Relaxed surfaces of TiAsTe (Immm)

Miller indices refer to the conventional cell with roughly a = 3.6 Å, b = 5.3 Å, c = 12.9 Å. A slab's termination, or an adsorbate's site, needn't be the most stable one. Unless it was free, the lattice is the bulk crystal's, which may come from another functional.

A (011) slab (6 As, 6 Te and 6 Ti atoms), relaxed in r2SCAN:
18
Lattice="3.597 0 0 1.7985 6.9452 0 0 0 27.2662" pbc="T T F"
Te 3.597 4.201 6.977
As 3.597 0.402 7.39
Ti 1.798 2.354 8.106
Ti 3.597 6.297 9.133
As 3.597 1.256 9.66
Te 1.798 4.345 10.09
Te 3.597 6.438 12.145
As 3.597 2.516 12.518
Ti 1.798 4.437 13.021
Ti 1.798 1.554 14.245
As 3.597 3.475 14.748
Te 1.798 6.498 15.121
Te 1.798 1.646 17.176
As 3.597 4.734 17.606
Ti 1.798 6.639 18.133
Ti 1.798 3.636 19.16
As 3.597 5.588 19.877
Te 3.597 1.789 20.289

A (103) slab (10 As, 10 Te and 10 Ti atoms), relaxed in r2SCAN:
30
Lattice="5.2665 0 0 -2.6332 8.3912 0 0 0 26.5294" pbc="T T F"
Te 2.633 0.551 7.083
Ti 0 6.077 7.661
As 1.254 3.821 7.777
As 4.012 3.821 7.777
Te 2.633 7.066 7.902
Ti 0 1.481 8.182
Ti 0 3.745 10.169
Te 0 6.64 10.246
As 1.319 1.434 10.483
As 3.947 1.434 10.483
Te 2.633 4.665 10.861
Ti 2.633 7.511 10.894
Ti 0 1.438 12.846
Te 0 4.301 12.932
As -1.321 7.531 13.265
As 1.321 7.531 13.265
Te 2.633 2.37 13.598
Ti 2.633 5.234 13.684
Ti 2.633 7.551 15.635
Te 0 2.007 15.668
As -1.314 5.237 16.046
As 1.314 5.237 16.046
Te 2.633 0.031 16.283
Ti 2.633 2.926 16.361
Ti 2.633 5.19 18.348
Te 2.633 7.996 18.628
As 1.379 2.85 18.752
As 3.887 2.85 18.752
Ti 2.633 0.594 18.868
Te 0 6.12 19.447

A (114) slab (10 As, 10 Te and 10 Ti atoms), relaxed in r2SCAN:
30
Lattice="6.3776 0 0 0.8686 8.7517 0 0 0 24.5286" pbc="T T F"
As 3.13 1.43 7.337
Te 2.982 5.323 7.333
Te 6.115 5.693 7.605
Ti 4.931 3.176 8.101
Ti 4.118 7.692 8.149
As 5.178 0.664 8.383
As 1.992 8.236 9.55
Te 0.953 3.039 9.616
Ti 3.129 1.137 10.086
Ti 1.984 5.628 10.071
Te 4.119 3.819 10.496
As 4.061 7.27 10.639
As 6.369 6.213 11.724
Te 5.367 0.951 11.909
Ti 2.03 7.852 12.243
Ti 6.377 3.602 12.285
Te 2.171 1.752 12.62
As 2.037 5.242 12.804
As 4.345 4.185 13.889
Te 4.288 7.636 14.033
Ti 4.409 1.566 14.443
Ti 6.422 5.827 14.458
Te 1.075 8.416 14.913
As 6.415 3.219 14.979
As 2.36 2.039 16.145
Ti 4.288 3.762 16.38
Ti 3.475 8.279 16.428
Te 2.291 5.761 16.923
As 4.407 1.273 17.191
Te 5.424 6.132 17.196

A (102) slab (28 As, 28 Te and 28 Ti atoms), relaxed in r2SCAN:
84
Lattice="10.5329 0 0 0 14.7295 0 0 0 25.6857" pbc="T T F"
Te 10.52 11.179 7.185
Te 5.271 11.63 7.241
As 1.22 14.35 7.789
As 9.278 14.357 7.811
Ti 2.576 12.271 8.203
Ti 7.943 12.279 8.239
Ti 10.528 8.618 8.419
Ti 5.267 8.701 8.37
Te 2.617 9.574 8.438
Te 7.91 9.579 8.47
Te 2.613 3.264 8.925
Te 7.911 3.269 8.921
As 1.235 6.458 8.938
As 4.033 6.508 8.885
As 6.513 6.513 8.946
As 9.279 6.457 8.988
Ti 2.554 0.515 9.786
Ti 7.96 0.521 9.83
Ti 5.268 4.307 9.819
Ti 10.524 4.292 9.871
Te 5.264 1.521 9.974
Te 10.527 1.562 10.277
As 3.923 13.031 10.293
As 6.598 13.039 10.34
As 1.291 12.913 10.466
As 9.221 12.927 10.52
Te 10.527 9.732 10.816
Te 5.269 9.772 10.773
Ti 2.629 10.737 11.246
Ti 5.268 6.917 11.293
Ti 10.531 6.898 11.331
Ti 7.901 10.751 11.284
Te 2.635 7.949 11.779
Te 7.897 7.95 11.815
As 1.329 4.725 12.101
As 3.942 4.723 12.06
As 6.59 4.693 12.111
As 9.209 4.702 12.155
Te 2.627 1.5 12.351
Te 7.909 1.5 12.403
Ti 2.613 13.394 12.711
Ti 7.908 13.425 12.827
Ti 5.258 2.52 12.859
Ti 0.02 2.552 12.974
Te 0.006 14.446 13.334
Te 5.258 14.446 13.282
As 3.957 11.243 13.531
As 1.304 11.22 13.585
As 9.224 11.223 13.626
As 6.576 11.252 13.575
Te 5.269 7.996 13.871
Te 10.531 7.997 13.907
Ti 0.004 5.209 14.44
Ti 5.265 5.194 14.402
Ti 2.635 9.047 14.354
Ti 7.898 9.028 14.392
Te 2.639 6.214 14.869
Te 7.898 6.174 14.913
As 1.343 3.033 15.219
As 3.945 3.018 15.166
As 6.568 2.906 15.345
As 9.243 2.914 15.393
Te 2.639 14.384 15.409
Te 7.903 14.425 15.711
Ti 2.642 11.653 15.815
Ti 0.08 0.701 15.9
Ti 5.206 0.695 15.855
Ti 7.899 11.639 15.866
As 6.653 9.433 16.74
As 1.398 9.488 16.748
As 3.887 9.489 16.698
As 9.134 9.438 16.801
Te 0.02 12.682 16.761
Te 5.255 12.677 16.764
Te 0.016 6.372 17.248
Te 5.256 6.366 17.216
Ti 7.899 7.245 17.316
Ti 2.638 7.327 17.267
Ti 5.224 3.666 17.446
Ti 0.057 3.675 17.483
As 1.413 1.596 17.897
As 3.888 1.589 17.875
Te 7.895 4.315 18.445
Te 2.646 4.767 18.501

A (213) slab (14 As, 14 Te and 14 Ti atoms), relaxed in r2SCAN:
42
Lattice="7.1742 0 0 2.9643 10.7282 0 0 0 25.307" pbc="T T F"
Te 4.195 6.845 6.983
Te 5.288 10.33 7.785
As 7.44 5.676 7.875
As 6.857 3.359 7.995
Ti 6.111 7.852 8.674
Ti 3.115 8.838 8.66
As 6.016 0.343 9.041
Te 3.434 2.832 9.028
Ti 5.135 4.901 8.988
As 8.042 8.982 9.782
Te 2.871 6.251 9.865
Ti 8.187 4.206 10.059
Ti 3.554 0.318 10.453
As 6.76 6.412 10.681
Te 4.61 8.917 10.916
Te 1.091 1.528 11.177
As 5.822 4.083 11.397
Ti 9.218 10.28 11.665
Ti 4.511 6.294 12.16
As 4.883 1.738 12.256
Te 2.523 4.258 12.447
Te 9.25 7.654 12.861
Ti 7.261 5.618 13.147
As 6.89 10.174 13.051
Ti 2.555 1.632 13.642
As 5.951 7.829 13.91
Te 3.508 10.384 14.13
Te 7.163 2.995 14.391
As 5.013 5.5 14.626
Ti 5.255 0.866 14.854
Ti 3.586 7.706 15.248
Te 1.728 5.661 15.442
As 3.731 2.93 15.525
As 2.792 0.841 16.266
Ti 6.638 7.011 16.319
Te 8.339 9.08 16.279
Ti 1.484 3.074 16.647
Ti 5.662 4.061 16.633
As 4.916 8.554 17.312
As 4.333 6.237 17.432
Te 6.485 1.582 17.522
Te 7.578 5.067 18.324

A (215) slab (16 As, 16 Te and 16 Ti atoms), relaxed in r2SCAN:
48
Lattice="8.7947 0 0 3.4343 9.7543 0 0 0 25.3348" pbc="T T F"
Te 3.177 2.034 6.963
Te 8.903 8.797 7.441
As 4.33 8.768 7.512
As 8.453 1.233 8.065
Ti 5.885 1.812 8.082
Ti 6.532 9.488 8.429
As 7.587 3.614 8.752
Te 10.344 5.85 8.774
Ti 1.386 3.03 9.023
Te 4.202 3.895 9.153
Ti 4.304 6.823 9.241
As 6.818 6.122 9.362
Ti 8.692 7.717 10.348
Te 5.174 0.879 10.474
As 6.015 8.325 10.524
Te 11.347 8.633 10.513
Ti 8.011 1.766 10.685
As 1.822 1.121 10.821
As 9.822 3.517 11.599
Ti 3.598 2.882 11.837
Te 3.72 5.769 11.811
Te 6.347 3.683 12.045
Ti 6.442 6.538 12.195
As 9.008 5.919 12.252
Ti 10.83 7.695 13.14
As 8.264 8.314 13.083
Te 7.491 0.796 13.29
Ti 1.445 1.597 13.498
Te 4.758 8.464 13.524
As 4.016 0.963 13.736
As 3.221 3.358 14.514
Ti 5.827 2.713 14.65
Te 5.925 5.6 14.822
As 2.462 5.909 14.811
Te 8.664 3.6 14.861
Ti 8.58 6.517 14.987
As 10.454 8.112 15.973
Ti 4.174 7.411 16.094
Te 0.842 0.584 16.182
Ti 3.657 1.45 16.312
As 6.251 0.865 16.583
Te 6.928 8.383 16.561
Ti 1.945 4.745 16.905
Ti 7.953 2.667 17.252
As 5.385 3.246 17.27
As 4.147 5.466 17.823
Te 8.37 5.437 17.894
Te 1.866 2.445 18.372

A (215) slab (16 As, 16 Te and 16 Ti atoms), relaxed in r2SCAN:
48
Lattice="8.7947 0 0 3.4343 9.7543 0 0 0 25.9012" pbc="T T F"
Te 8.585 9.134 7.07
As 8.485 1.632 7.508
Ti 5.978 1.737 7.743
Te 4.044 3.699 8.3
Te 10.288 5.948 8.309
As 7.607 3.619 8.591
Ti 1.358 3.173 8.791
As 6.745 6.167 8.869
Ti 4.228 6.526 9.062
As 5.94 8.365 9.787
Ti 8.635 7.789 9.86
Te 11.353 8.604 10.027
Te 5.279 0.866 10.146
Ti 8.034 1.763 10.372
As 1.791 1.126 10.451
As 9.842 3.519 11.288
Ti 3.639 2.813 11.403
Te 3.708 5.67 11.505
Te 6.348 3.668 11.611
Ti 6.429 6.575 11.652
As 9.02 5.954 11.814
As 8.245 8.307 12.578
Ti 10.852 7.654 12.772
Te 7.489 0.768 12.903
Te 4.772 8.532 12.998
Ti 1.409 1.645 13.129
As 4.016 0.992 13.323
As 3.241 3.345 14.087
Ti 5.832 2.724 14.249
Te 5.913 5.631 14.29
Te 8.553 3.63 14.396
Ti 8.622 6.486 14.499
As 2.419 5.78 14.613
As 10.47 8.173 15.45
Ti 4.227 7.536 15.529
Te 6.982 8.434 15.755
Te 0.908 0.695 15.874
Ti 3.626 1.51 16.041
As 6.321 0.934 16.114
Ti 8.033 2.773 16.839
As 5.516 3.132 17.032
Ti 10.903 6.127 17.11
As 4.654 5.681 17.31
Te 1.973 3.351 17.592
Te 8.217 5.601 17.601
Ti 6.283 7.562 18.158
As 3.776 7.667 18.393
Te 3.676 0.166 18.831

A (101) slab (20 As, 20 Te and 20 Ti atoms), relaxed in r2SCAN:
60
Lattice="7.1742 0 0 -3.3082 9.7978 0 0 0 32.0194" pbc="T T F"
As 3.265 8.67 7.73
As 0.262 1.219 7.85
Te -0.723 5.991 7.987
Te 4.109 1.214 8.052
Ti -1.024 3.19 8.795
Ti 1.012 8.173 8.813
Te 3.758 4.185 9.575
Ti 3.924 7.046 9.588
Ti 1.878 2.014 9.653
Te -1.321 9.033 9.875
As 0.536 4.024 10.703
As 1.568 6.485 10.711
As -0.487 1.584 10.873
As 2.473 8.947 10.876
Te -1.811 6.391 11.837
Te 3.398 1.486 11.869
Ti 5.378 3.541 12.112
Ti 0.206 8.417 12.188
Ti 0.945 2.447 12.967
Ti 2.923 7.352 12.961
Te 2.994 4.481 13.258
Te -2.233 9.377 13.295
As -0.36 4.395 14.238
As 5.837 1.935 14.288
As 0.627 6.818 14.261
As 1.587 9.295 14.307
Te 2.491 1.851 15.287
Te 4.431 6.743 15.29
Ti 4.526 3.878 15.604
Ti -0.715 8.776 15.608
Ti 0.073 2.799 16.416
Ti 2.006 7.7 16.411
Te 2.107 4.827 16.732
Te -3.14 9.733 16.729
As -1.238 4.743 17.732
As -0.297 7.18 17.713
As 4.959 2.283 17.781
As 0.664 9.658 17.758
Te 3.524 7.099 18.724
Te 1.605 2.197 18.761
Ti 3.654 4.231 19.052
Ti -1.633 9.124 19.058
Ti 1.085 8.059 19.831
Ti -0.78 3.137 19.907
Te 6.41 0.287 20.182
Te 1.2 5.192 20.15
As 5.086 5.093 21.146
As -1.183 7.529 21.143
As 3.031 0.193 21.308
As 4.063 2.654 21.317
Te 2.611 7.443 22.144
Te 0.841 2.493 22.445
Ti 2.721 4.664 22.366
Ti -2.633 9.43 22.432
Ti 5.623 3.488 23.224
Ti 0.279 8.303 23.207
Te 5.321 0.687 24.033
Te 0.49 5.464 23.967
As 4.337 5.459 24.17
As -1.975 7.806 24.29
